Relaxed surfaces of NW9 (Amm2)

Miller indices refer to the conventional cell with roughly a = 20.8 Å, b = 3.1 Å, c = 4.5 Å. A slab's termination, or an adsorbate's site, needn't be the most stable one. Unless it was free, the lattice is the bulk crystal's, which may come from another functional.

A (100) slab (2 N and 18 W atoms), relaxed in r2SCAN:
20
Lattice="2.7595 0 0 -0.7788 5.1514 0 0 0 35.5481" pbc="T T F"
N 1.344 1.01 7.733
W 1.05 2.563 8.846
W 1.887 5.113 8.771
W 1.881 1.28 11.043
W 0.105 3.866 11.07
W 0.98 2.565 13.295
W -0.766 5.143 13.298
W 1.879 1.279 15.534
W 0.106 3.853 15.527
W 0.992 2.568 17.775
W -0.777 5.144 17.773
W 1.875 1.277 20.021
W 0.11 3.855 20.014
W 1.003 2.567 22.25
W 1.971 5.141 22.253
W 1.874 1.29 24.478
W 0.111 3.856 24.505
W -0.719 5.138 26.702
W 0.897 2.537 26.778
N -0.425 3.585 27.815

A (100) slab (1 N and 9 W atoms), relaxed in r2SCAN with the first 5 atoms held:
10
Lattice="2.7595 0 0 -0.9903 2.5757 0 0 0 33.3035" pbc="T T F"
W -0.95 2.548 11.85
W 0.923 1.262 14.093
W -0.958 2.553 16.329
W 0.897 1.28 18.574
W 2.68 0.054 20.815
W -0.951 2.549 7.447
W 0.924 1.261 9.602
N 1.388 0.942 22.237
W 2.675 0.058 23.705
W 0.866 1.301 25.849
